Relaxed structures from a DFT study of interstitial H in amorphous In-Ga-Zn oxide (In:Ga:Zn = 1:1:2)

They can include metastable forms and reference structures, such as a clean host or a free molecule. Learned potentials proposed many of the starting structures, and made any amorphous part.

A periodic cell (Ga18HIn18O90Zn36, charge +1), relaxed in HSE06:
163
Lattice="12.6079 0 0 0 12.6079 0 0 0 12.6079" pbc="T T T"
O 9.858 0.138 0.089
Zn 7.728 3.619 0.139
O 1.699 6.142 0.07
O 5.131 9.827 0.142
O 3.303 11.983 0.104
O 10.993 9.676 0.161
Zn 5.348 11.968 0.203
O 11.649 6.885 0.295
O 8.197 9.338 0.346
O 1.501 10.018 0.434
In 9.815 7.898 0.635
O 2.523 3.21 0.808
O 7.253 11.967 0.764
Zn 11.706 0.399 0.938
O 7.644 5.481 0.915
In 2.561 1.056 1.02
Ga 6.133 6.466 0.976
Zn 3.003 6.763 1.304
Ga 12.478 9.873 1.251
Zn 3.462 10.203 1.292
Ga 8.477 0.624 1.354
Ga 10.72 3.797 1.433
O 12.505 4.422 1.448
Ga 0.313 6.214 1.39
Zn 6.724 10.039 1.471
O 8.095 2.378 1.563
O 4.547 1.476 1.713
O 4.569 5.72 1.684
O 11.306 2.093 1.815
In 4.539 3.599 1.814
O 12.112 11.455 2.09
O 6.224 7.847 2.197
O 3.311 8.425 2.356
O 12.476 8.578 2.535
O 9.565 7.989 2.632
O 4.667 11.173 2.639
In 1.014 3.182 2.689
O 9.86 4.74 2.685
O 1.406 1.149 2.775
Zn 7.983 4.964 2.77
O 1.562 6.337 2.772
O 9.401 0.141 2.858
Ga 4.89 0.33 3.158
O 6.185 3.868 3.253
Ga 4.729 7.702 3.324
Zn 7.335 2.268 3.409
Zn 1.587 8.272 3.407
O 7.328 10.229 3.362
O 2.976 3.614 3.494
In 10.545 1.689 3.743
In 7.744 8.242 3.711
O 6.591 0.559 3.751
Ga 10.972 8.298 3.77
Ga 12.153 11.271 3.914
Zn 8.14 11.882 3.983
O 12.065 3.354 4.152
Zn 2.585 5.389 4.16
Zn 10.878 4.976 4.254
O 7.499 6.179 4.279
Zn 5.582 10.587 4.356
Ga 1.77 0.435 4.491
O 3.628 0.664 4.465
O 8.874 2.646 4.501
O 11.633 6.744 4.456
O 4.279 6.358 4.603
O 1.312 11.255 4.561
O 11.765 0.277 4.674
O 5.461 8.678 4.693
O 11.182 9.904 4.677
In 5.884 4.955 5.022
Zn 3.547 2.478 5.135
O 9.143 8.224 5.268
O 1.684 8.318 5.296
O 1.612 1.869 5.795
O 1.411 5.017 5.759
O 8.928 11.751 5.798
In 8.767 6.364 6.042
In 0.421 6.855 5.958
Zn 9.684 9.934 6.022
O 5.687 11.558 6.008
In 0.036 3.232 6.106
O 10.143 4.814 6.077
Zn 1.843 10.117 6.133
O 4.577 3.773 6.153
Zn 10.68 12.589 6.269
In 4.49 7.957 6.411
In 8.854 3.077 6.504
O 10.801 1.927 6.561
O 7.237 4.871 6.695
Zn 7.263 12.463 6.679
Zn 3.099 4.876 6.922
O 3.696 9.805 6.879
Ga 4.213 11.916 7.041
O 4.194 1.198 7.248
O 7.405 1.718 7.231
O 2.23 11.978 7.295
O 6.377 7.828 7.399
Zn 5.626 2.446 7.488
O 3.202 6.73 7.499
O 11.806 6.974 7.586
In 2.239 1.476 7.894
O 9.274 9.449 7.915
O 11.101 11.519 7.866
O 12.188 3.815 8.031
Zn 7.247 9.383 8.049
Zn 10.627 5.137 8.141
O 1.173 9.602 8.118
O 9.021 6.514 8.16
O 2.462 3.661 8.289
O 7.587 11.335 8.379
O 9.397 3.436 8.546
In 6.966 6.089 8.459
In 11.053 2.002 8.618
Zn 10.278 7.945 8.563
Zn 0.47 7.959 8.714
In 0.449 11.52 8.727
H 8.615 0.9 8.771
O 0.368 1.04 8.824
Ga 9.456 11.187 8.757
O 4.609 11.452 8.847
In 3.143 9.938 8.913
Zn 0.938 4.572 9.15
O 9.407 0.551 9.219
O 5.159 5.779 9.344
O 5.704 2.958 9.431
Zn 7.753 3.275 9.517
In 3.264 6.549 9.614
Zn 3.791 3.264 9.707
O 1.174 6.435 9.751
Zn 6.309 11.451 9.8
O 11.602 8.38 9.999
O 2.77 1.648 10.118
O 11.027 5.328 10.181
O 6.525 9.4 10.159
O 2.262 11.375 10.169
Zn 3.776 0.031 10.298
O 7.456 5.095 10.349
O 3.708 8.476 10.271
O 9.501 10.495 10.527
Zn 0.817 1.621 10.737
O 11.255 2.085 10.713
O 12.42 11.19 10.75
O 3.475 4.8 10.945
O 5.591 0.158 11.049
Ga 5.599 5.106 11.028
Zn 12.148 6.762 11.033
Zn 8.153 8.925 11.004
Ga 11.215 9.882 10.952
O 0.702 3.73 11.06
Zn 9.188 5.588 11.062
Zn 9.522 1.245 11.164
Zn 6.02 2.008 11.195
O 7.957 2.327 11.222
Ga 11.426 3.839 11.175
O 9.265 7.442 11.314
Ga 5.23 8.685 11.312
Ga 1.465 11.408 11.82
O 5.585 6.906 11.876
Ga 2.081 4.431 12.106
O 5.662 3.704 12.315
O 0.828 0.533 12.414
O 10.05 4.123 12.368
Zn 9.074 10.994 12.574

A periodic cell (Ga18HIn18O90Zn36, charge +1), relaxed in r2SCAN:
163
Lattice="12.6079 0 0 0 12.6079 0 0 0 12.6079" pbc="T T T"
Zn 9.119 10.952 0.013
O 9.885 0.106 0.096
Zn 7.823 3.666 0.107
O 1.672 6.201 0.078
O 3.305 11.98 0.114
O 10.962 9.65 0.182
O 5.124 9.836 0.164
O 11.598 6.849 0.281
Zn 5.347 12.01 0.266
O 8.165 9.327 0.353
O 1.494 10.004 0.428
In 9.758 7.846 0.634
O 2.523 3.239 0.831
O 7.25 11.994 0.804
Zn 11.718 0.408 0.927
O 7.689 5.545 0.905
In 2.565 1.067 1.023
Ga 6.163 6.514 0.982
Ga 12.467 9.843 1.246
Ga 8.517 0.645 1.318
Zn 3.001 6.793 1.3
Zn 3.453 10.224 1.291
Ga 10.742 3.834 1.429
Ga 0.284 6.305 1.441
O 8.138 2.406 1.526
O 12.518 4.482 1.46
Zn 6.716 10.057 1.481
O 4.576 1.491 1.719
O 4.587 5.778 1.698
O 11.329 2.118 1.793
In 4.556 3.632 1.805
O 12.108 11.437 2.079
O 6.247 7.896 2.203
O 3.316 8.463 2.361
O 12.486 8.483 2.482
O 9.545 8.016 2.644
O 4.695 11.23 2.633
In 1.036 3.223 2.685
O 9.89 4.827 2.662
O 1.401 1.169 2.778
Zn 8.015 5.043 2.775
O 1.602 6.342 2.787
O 9.39 0.186 2.875
Ga 4.908 0.383 3.202
O 6.219 3.935 3.221
Zn 7.378 2.339 3.313
Ga 4.738 7.711 3.315
Zn 1.594 8.281 3.418
O 7.322 10.299 3.373
O 3.011 3.637 3.514
In 10.585 1.71 3.742
In 7.743 8.312 3.767
Ga 10.953 8.293 3.79
O 6.579 0.704 3.905
Ga 12.192 11.268 3.904
Zn 8.133 11.936 4.004
O 12.071 3.375 4.148
Zn 10.9 5.001 4.244
Zn 2.587 5.404 4.193
O 7.522 6.226 4.306
Zn 5.551 10.6 4.342
O 8.902 2.741 4.429
Ga 1.747 0.448 4.498
O 3.616 0.682 4.486
O 11.671 6.753 4.455
O 1.36 11.241 4.527
O 4.282 6.382 4.621
O 11.83 0.286 4.664
O 5.495 8.69 4.687
O 11.249 9.895 4.68
In 5.897 4.977 5.02
Zn 3.518 2.498 5.15
O 1.729 8.327 5.3
O 9.22 8.272 5.285
H 6.833 1.546 5.646
O 1.602 1.888 5.805
O 1.404 5.019 5.784
O 8.958 11.738 5.796
In 0.437 6.884 5.992
O 5.661 11.56 5.991
In 0.007 3.244 6.126
O 10.195 4.848 6.085
In 8.802 6.411 6.065
Zn 9.836 9.95 6.133
Zn 1.859 10.13 6.131
O 4.563 3.802 6.162
Zn 10.716 12.59 6.254
In 8.875 3.137 6.436
In 4.494 7.948 6.406
O 10.774 1.932 6.507
O 7.122 1.694 6.579
O 7.267 4.829 6.681
Zn 7.3 12.241 6.737
Zn 3.075 4.885 6.945
O 3.716 9.806 6.885
Ga 4.195 11.917 7.042
O 4.158 1.202 7.248
O 2.211 11.958 7.268
O 6.405 7.783 7.39
Zn 5.51 2.525 7.494
O 3.179 6.739 7.512
O 11.777 6.966 7.605
O 11.127 11.355 7.719
In 2.204 1.467 7.912
O 9.264 9.441 7.98
O 12.152 3.765 8.077
Zn 10.661 5.144 8.142
Zn 7.262 9.33 8.106
O 1.189 9.562 8.112
O 9.029 6.485 8.191
O 2.481 3.661 8.323
O 7.563 11.297 8.413
O 9.297 3.373 8.475
In 6.972 6.03 8.469
In 10.958 1.906 8.622
Zn 0.469 7.937 8.723
Zn 10.248 7.935 8.659
In 0.421 11.48 8.703
O 0.335 1.002 8.815
Ga 9.476 11.252 8.797
In 3.153 9.925 8.925
O 4.601 11.477 8.857
O 9.551 0.454 9.229
Zn 0.924 4.527 9.17
O 5.148 5.709 9.342
O 5.743 2.875 9.399
Zn 7.779 3.218 9.587
In 3.253 6.525 9.631
Zn 3.808 3.24 9.759
O 1.154 6.397 9.757
Zn 6.3 11.48 9.83
O 11.624 8.351 10.028
O 2.74 1.649 10.149
O 10.999 5.316 10.168
O 6.49 9.414 10.154
O 2.249 11.372 10.167
Zn 3.757 0.033 10.33
O 3.692 8.457 10.299
O 7.454 5.056 10.381
O 9.482 10.464 10.558
Zn 0.754 1.615 10.734
O 11.258 2.077 10.741
O 12.394 11.176 10.748
O 3.478 4.79 10.992
Zn 9.186 5.611 11.041
Zn 8.127 8.956 10.994
Ga 11.198 9.855 10.968
O 5.572 0.163 11.084
Zn 9.512 1.071 11.059
O 0.685 3.748 11.084
Ga 5.594 5.119 11.064
Zn 12.174 6.723 11.052
Ga 11.393 3.826 11.177
Zn 6.05 1.992 11.259
O 7.991 2.27 11.267
O 9.245 7.467 11.261
Ga 5.215 8.7 11.331
Ga 1.437 11.399 11.813
O 5.596 6.915 11.873
Ga 2.042 4.469 12.139
O 5.698 3.704 12.332
O 0.821 0.529 12.417
O 10.018 4.157 12.377

A periodic cell (Ga18HIn18O90Zn36, charge +1), relaxed in HSE06:
163
Lattice="12.6079 0 0 0 12.6079 0 0 0 12.6079" pbc="T T T"
Zn 9.196 10.96 0.013
O 9.876 0.131 0.097
Zn 7.768 3.637 0.116
O 1.714 6.145 0.07
O 3.31 11.987 0.138
O 11.004 9.671 0.17
O 5.139 9.835 0.17
Zn 5.338 12.019 0.235
O 11.658 6.889 0.298
O 8.221 9.368 0.387
O 1.507 10.027 0.44
In 9.82 7.887 0.662
O 2.534 3.21 0.808
O 7.216 12.017 0.817
Zn 11.724 0.424 0.922
O 7.648 5.496 0.915
In 2.569 1.064 1.032
Ga 6.141 6.484 0.996
Ga 8.5 0.64 1.318
Zn 3.006 6.791 1.308
Ga 12.488 9.892 1.257
Zn 3.477 10.23 1.314
Ga 10.723 3.811 1.429
O 12.515 4.428 1.442
Ga 0.325 6.217 1.385
O 8.139 2.399 1.535
Zn 6.746 10.092 1.475
O 4.561 1.496 1.749
O 4.567 5.735 1.675
O 11.318 2.111 1.817
In 4.538 3.618 1.805
O 12.098 11.473 2.087
O 6.235 7.855 2.223
O 3.321 8.449 2.374
O 12.476 8.609 2.548
In 1.002 3.184 2.689
O 9.889 4.812 2.656
O 9.557 8.018 2.654
O 4.667 11.23 2.681
O 1.412 1.158 2.783
Zn 8.014 5.032 2.775
O 1.562 6.367 2.769
O 9.365 0.183 2.872
Ga 4.902 0.38 3.22
O 6.19 3.911 3.232
Zn 7.366 2.329 3.319
Ga 4.736 7.714 3.34
Zn 1.585 8.297 3.414
O 7.309 10.276 3.38
O 2.956 3.651 3.484
In 10.56 1.696 3.743
In 7.744 8.293 3.746
Ga 10.973 8.327 3.781
O 6.571 0.696 3.918
Ga 12.167 11.275 3.911
Zn 8.119 11.925 4.004
O 12.063 3.373 4.156
Zn 10.894 5.004 4.238
Zn 2.567 5.421 4.167
O 7.511 6.212 4.298
O 8.898 2.73 4.434
Zn 5.546 10.583 4.362
Ga 1.758 0.439 4.505
O 3.612 0.704 4.499
O 11.634 6.772 4.459
O 1.328 11.252 4.549
O 4.278 6.368 4.608
O 11.787 0.288 4.664
O 5.485 8.676 4.714
O 11.197 9.922 4.691
In 5.886 4.972 5.009
Zn 3.477 2.534 5.101
O 1.682 8.324 5.303
O 9.147 8.268 5.301
H 6.853 1.53 5.634
O 1.589 1.885 5.802
O 1.394 5.03 5.767
O 8.935 11.746 5.803
In 0.41 6.873 5.966
O 5.646 11.556 6.007
In -0.001 3.232 6.123
O 4.547 3.795 6.131
O 10.165 4.856 6.07
In 8.774 6.403 6.056
Zn 9.768 9.949 6.111
Zn 1.85 10.114 6.145
Zn 10.702 12.584 6.265
In 8.881 3.135 6.429
In 4.522 7.956 6.441
O 10.771 1.933 6.518
O 7.126 1.699 6.564
O 7.245 4.843 6.675
Zn 7.283 12.241 6.757
Zn 3.068 4.892 6.927
O 3.701 9.787 6.902
Ga 4.188 11.906 7.062
O 4.162 1.177 7.308
O 2.213 11.958 7.275
O 6.409 7.791 7.422
Zn 5.505 2.517 7.455
O 3.224 6.732 7.516
O 11.8 6.968 7.598
O 11.141 11.389 7.75
In 2.204 1.471 7.898
O 9.281 9.459 7.981
O 12.149 3.772 8.057
Zn 10.638 5.13 8.14
Zn 7.289 9.326 8.133
O 1.191 9.573 8.139
O 9.026 6.493 8.172
O 2.473 3.659 8.295
O 7.578 11.299 8.429
O 9.3 3.373 8.456
In 6.978 6.032 8.465
In 10.963 1.904 8.617
Zn 10.277 7.941 8.591
Zn 0.478 7.935 8.727
In 0.434 11.494 8.705
O 0.345 1.011 8.805
Ga 9.492 11.265 8.805
In 3.147 9.918 8.939
O 4.609 11.435 8.859
O 9.557 0.466 9.231
Zn 0.926 4.533 9.153
O 5.753 2.892 9.362
O 5.17 5.734 9.354
Zn 7.787 3.237 9.581
In 3.273 6.527 9.626
Zn 3.816 3.246 9.715
O 1.18 6.402 9.75
Zn 6.302 11.45 9.836
O 11.615 8.345 10.018
O 2.75 1.658 10.124
O 11.003 5.317 10.171
O 6.524 9.397 10.19
O 2.272 11.375 10.174
Zn 3.77 0.046 10.273
O 3.714 8.453 10.294
O 7.467 5.071 10.373
O 9.515 10.464 10.559
Zn 0.772 1.617 10.723
O 11.266 2.087 10.722
O 12.43 11.166 10.741
O 3.49 4.782 10.954
Zn 12.162 6.728 11.038
Zn 8.164 8.962 11.04
Ga 11.23 9.854 10.951
O 5.569 0.166 11.059
Zn 9.516 1.096 11.054
O 0.695 3.746 11.067
Ga 5.61 5.124 11.059
Zn 9.191 5.608 11.082
Zn 6.052 1.995 11.2
Ga 11.409 3.827 11.167
O 7.987 2.282 11.256
O 9.251 7.453 11.346
Ga 5.228 8.692 11.341
Ga 1.466 11.41 11.817
O 5.595 6.91 11.89
Ga 2.081 4.428 12.105
O 5.681 3.693 12.301
O 0.835 0.532 12.413
O 10.046 4.152 12.372

A periodic cell (Ga18HIn18O90Zn36, charge -1), relaxed in r2SCAN:
163
Lattice="12.6079 0 0 0 12.6079 0 0 0 12.6079" pbc="T T T"
O 1.636 6.269 0.097
O 3.298 12.025 0.103
O 9.928 0.057 0.168
O 10.975 9.596 0.164
O 5.114 9.952 0.188
Zn 9.331 10.843 0.25
Zn 5.337 12.153 0.173
O 11.482 6.794 0.276
O 8.184 9.332 0.437
O 1.514 10.027 0.419
In 9.485 7.519 0.634
O 2.507 3.273 0.769
O 7.178 12.043 0.795
Zn 11.768 0.381 0.984
In 2.555 1.121 0.998
O 7.832 5.977 0.979
Ga 6.159 6.674 1.067
Ga 12.476 9.806 1.197
Ga 8.448 0.683 1.273
Zn 3.002 6.778 1.349
Zn 3.469 10.271 1.317
O 8.096 2.472 1.366
Ga 10.729 3.797 1.435
O 12.483 4.507 1.444
Ga 0.227 6.344 1.438
Zn 6.702 10.157 1.5
O 4.609 5.775 1.618
O 4.553 1.494 1.688
In 4.6 3.646 1.735
O 11.41 2.107 1.814
O 12.113 11.371 2.094
O 6.145 8.037 2.282
O 12.502 8.41 2.403
O 3.27 8.504 2.385
O 9.527 8.04 2.632
In 0.981 3.233 2.658
O 9.817 4.746 2.65
Zn 7.94 5.023 2.704
O 4.648 11.199 2.715
O 9.378 0.191 2.799
O 1.39 1.167 2.765
O 1.576 6.333 2.776
Ga 4.914 0.372 3.16
O 6.204 3.962 3.203
Zn 7.378 2.378 3.263
O 2.954 3.645 3.432
Ga 4.674 7.845 3.424
Zn 1.59 8.252 3.425
O 7.345 10.322 3.392
O 6.612 0.687 3.724
In 10.605 1.659 3.728
Ga 10.993 8.257 3.674
In 7.732 8.303 3.763
Ga 12.199 11.201 3.924
Zn 8.133 11.987 3.991
O 12.008 3.406 4.142
Zn 2.588 5.401 4.169
Zn 10.677 4.976 4.31
O 7.526 6.179 4.258
O 8.909 2.598 4.423
O 11.589 6.69 4.376
Zn 5.597 10.618 4.391
Ga 1.776 0.433 4.47
O 3.635 0.702 4.461
O 1.369 11.232 4.539
O 4.195 6.445 4.56
O 11.2 9.827 4.638
O 11.817 0.224 4.65
O 5.548 8.719 4.787
Zn 3.514 2.536 5.047
In 5.859 5.061 5.081
O 1.492 8.374 5.287
O 9.02 8.263 5.412
O 1.619 1.876 5.768
O 1.367 5.06 5.754
O 8.983 11.737 5.78
In 0.295 6.863 5.945
O 5.707 11.633 5.997
In 0.071 3.259 6.069
O 4.41 3.875 6.056
O 9.911 4.926 6.094
Zn 9.725 9.919 6.09
Zn 1.905 10.095 6.128
In 8.434 6.461 6.222
Zn 10.734 12.573 6.269
In 8.885 2.981 6.436
O 10.868 1.918 6.485
In 4.717 7.897 6.565
O 7.079 4.071 6.656
Zn 7.336 12.33 6.739
O 6.294 6.479 6.75
O 3.726 9.754 6.845
Zn 3.044 4.969 6.925
Ga 4.251 12.008 7.032
O 4.248 1.285 7.248
O 7.456 1.539 7.336
Zn 5.709 2.536 7.293
O 2.299 12.007 7.261
O 3.201 6.785 7.562
O 11.688 6.978 7.598
H 6.019 8.785 7.747
O 11.161 11.359 7.744
In 2.273 1.534 7.874
O 12.183 3.854 7.99
Zn 10.571 5.092 8.044
O 9.228 9.449 8.016
O 1.207 9.602 8.113
O 2.418 3.723 8.287
Zn 7.27 9.518 8.253
O 8.832 6.34 8.351
O 9.41 3.35 8.507
In 6.804 5.119 8.489
O 7.658 11.444 8.503
In 11.11 1.996 8.596
Zn 10.154 7.884 8.634
Zn 0.433 7.975 8.675
In 0.465 11.51 8.713
O 0.41 1.03 8.793
Ga 9.541 11.281 8.815
O 4.648 11.533 8.837
In 3.205 9.975 8.874
Zn 8.127 1.916 9.108
Zn 0.896 4.638 9.147
O 9.686 0.52 9.226
O 5.647 3.196 9.237
O 5.281 6.042 9.525
Zn 3.768 3.364 9.705
In 3.273 6.612 9.663
O 1.145 6.485 9.757
Zn 6.33 11.645 9.865
O 11.591 8.36 9.975
O 2.743 1.742 10.133
O 10.978 5.352 10.116
O 2.281 11.424 10.144
Zn 3.753 0.115 10.262
O 3.701 8.563 10.319
O 6.515 9.632 10.285
Zn 9.063 5.847 10.427
O 7.454 4.888 10.629
O 9.546 10.561 10.579
Zn 0.8 1.698 10.743
O 11.346 2.109 10.74
O 12.435 11.152 10.748
O 5.532 0.385 11.018
O 8.025 2.004 11.032
Zn 6.067 2.253 11.001
O 3.456 4.882 10.984
Ga 11.21 9.839 10.962
Zn 9.727 0.981 11.13
O 0.649 3.849 11.057
Zn 12.102 6.765 11.05
Zn 8.163 9.128 11.061
Ga 11.337 3.886 11.161
Ga 5.643 5.291 11.19
O 9.217 7.567 11.166
Ga 5.223 8.819 11.354
Ga 1.477 11.422 11.803
O 5.59 7.075 11.974
Ga 2.013 4.546 12.12
Zn 8.004 3.603 12.307
O 5.723 3.776 12.345
O 0.82 0.545 12.404
O 10.003 4.045 12.394

A periodic cell (Ga18HIn18O90Zn36, charge -1), relaxed in HSE06:
163
Lattice="12.6079 0 0 0 12.6079 0 0 0 12.6079" pbc="T T T"
O 1.653 6.227 0.095
O 11.023 9.614 0.149
O 3.305 12.045 0.113
O 9.922 0.07 0.167
O 5.124 9.946 0.187
Zn 5.332 12.159 0.157
O 11.493 6.801 0.308
Zn 9.406 10.837 0.285
O 1.532 10.055 0.427
O 8.228 9.354 0.468
O 2.536 3.257 0.742
In 9.475 7.495 0.667
O 7.152 12.06 0.816
Zn 11.775 0.394 0.983
In 2.562 1.129 1.003
O 7.825 5.984 1.002
Ga 6.148 6.664 1.075
Ga 12.499 9.841 1.202
Ga 8.441 0.68 1.269
Zn 3.487 10.275 1.325
O 8.095 2.465 1.369
Ga 10.721 3.777 1.442
O 12.487 4.457 1.438
Ga 0.247 6.275 1.403
Zn 2.998 6.774 1.354
Zn 6.723 10.173 1.497
O 4.6 5.752 1.588
O 4.543 1.508 1.712
In 4.607 3.641 1.715
O 11.397 2.097 1.844
O 12.103 11.393 2.099
O 6.137 8.01 2.304
O 3.275 8.489 2.389
O 12.507 8.494 2.439
In 0.951 3.199 2.675
O 9.816 4.733 2.651
Zn 7.937 5.014 2.715
O 9.525 8.033 2.651
O 4.624 11.206 2.74
O 9.357 0.189 2.796
O 1.398 1.158 2.763
O 1.54 6.353 2.764
Ga 4.906 0.373 3.168
O 6.191 3.951 3.203
Zn 7.367 2.363 3.267
O 2.907 3.648 3.411
Ga 4.666 7.833 3.438
Zn 1.587 8.269 3.421
O 7.327 10.301 3.403
Ga 11.017 8.281 3.648
O 6.598 0.68 3.738
In 10.577 1.648 3.736
In 7.724 8.289 3.763
Ga 12.177 11.209 3.928
Zn 8.117 11.975 3.984
Zn 2.565 5.405 4.143
O 12.001 3.405 4.154
Zn 10.678 4.989 4.306
O 7.509 6.169 4.264
O 8.901 2.593 4.43
O 11.566 6.715 4.385
Zn 5.583 10.605 4.404
Ga 1.782 0.426 4.473
O 3.627 0.717 4.464
O 4.192 6.41 4.53
O 11.779 0.225 4.648
O 11.164 9.84 4.634
O 1.339 11.243 4.558
O 5.509 8.709 4.804
Zn 3.482 2.56 5.014
In 5.848 5.058 5.077
O 1.482 8.371 5.288
O 8.924 8.269 5.451
O 1.36 5.067 5.743
O 1.604 1.875 5.765
O 8.967 11.745 5.78
In 0.292 6.861 5.923
O 4.416 3.861 6.042
O 5.693 11.631 6.007
In 0.066 3.255 6.07
O 9.895 4.935 6.086
Zn 9.682 9.921 6.063
Zn 1.902 10.084 6.144
In 8.406 6.443 6.222
Zn 10.722 12.572 6.277
In 8.882 2.989 6.432
O 10.864 1.922 6.489
In 4.734 7.911 6.599
O 7.09 4.092 6.658
O 6.281 6.471 6.75
Zn 7.325 12.335 6.748
Zn 3.044 4.969 6.909
O 3.718 9.744 6.874
Ga 4.246 12.001 7.051
O 4.243 1.27 7.285
O 7.451 1.554 7.323
Zn 5.699 2.53 7.289
O 2.299 12.008 7.265
O 3.233 6.775 7.567
O 11.726 6.987 7.586
H 6.015 8.771 7.793
O 11.175 11.385 7.764
In 2.269 1.536 7.862
O 12.183 3.856 7.977
Zn 10.563 5.083 8.035
O 9.246 9.466 8.008
O 1.212 9.613 8.139
O 2.408 3.722 8.264
O 8.851 6.357 8.34
Zn 7.291 9.512 8.264
O 9.426 3.347 8.489
In 6.784 5.116 8.482
O 7.667 11.444 8.508
In 11.116 1.994 8.587
Zn 10.192 7.898 8.56
Zn 0.449 7.975 8.693
In 0.478 11.521 8.713
O 0.415 1.036 8.779
Ga 9.551 11.286 8.813
O 4.65 11.511 8.844
In 3.202 9.973 8.892
Zn 8.148 1.923 9.091
Zn 0.894 4.645 9.14
O 9.689 0.527 9.217
O 5.645 3.208 9.225
O 5.287 6.046 9.529
Zn 3.761 3.371 9.675
In 3.285 6.613 9.661
O 1.166 6.487 9.76
Zn 6.33 11.617 9.868
O 11.584 8.359 9.97
O 2.746 1.745 10.107
O 10.978 5.349 10.121
O 2.299 11.43 10.149
Zn 3.766 0.129 10.233
O 3.722 8.557 10.315
O 6.547 9.614 10.307
Zn 9.056 5.88 10.396
O 7.46 4.894 10.598
O 9.572 10.565 10.573
Zn 0.808 1.699 10.731
O 11.349 2.112 10.719
O 12.465 11.15 10.737
Ga 11.235 9.848 10.948
O 5.54 0.384 11.004
O 8.027 2.009 11.018
Zn 6.075 2.255 10.977
O 3.461 4.878 10.959
Zn 9.73 0.986 11.12
O 0.65 3.844 11.051
Zn 12.059 6.774 11.053
Zn 8.204 9.145 11.098
Ga 11.34 3.88 11.152
Ga 5.663 5.293 11.182
O 9.219 7.554 11.225
Ga 5.238 8.811 11.356
Ga 1.499 11.438 11.803
O 5.606 7.07 11.979
Ga 2.035 4.519 12.096
Zn 8.014 3.587 12.299
O 5.74 3.779 12.329
O 0.833 0.553 12.402
O 10.02 4.02 12.397
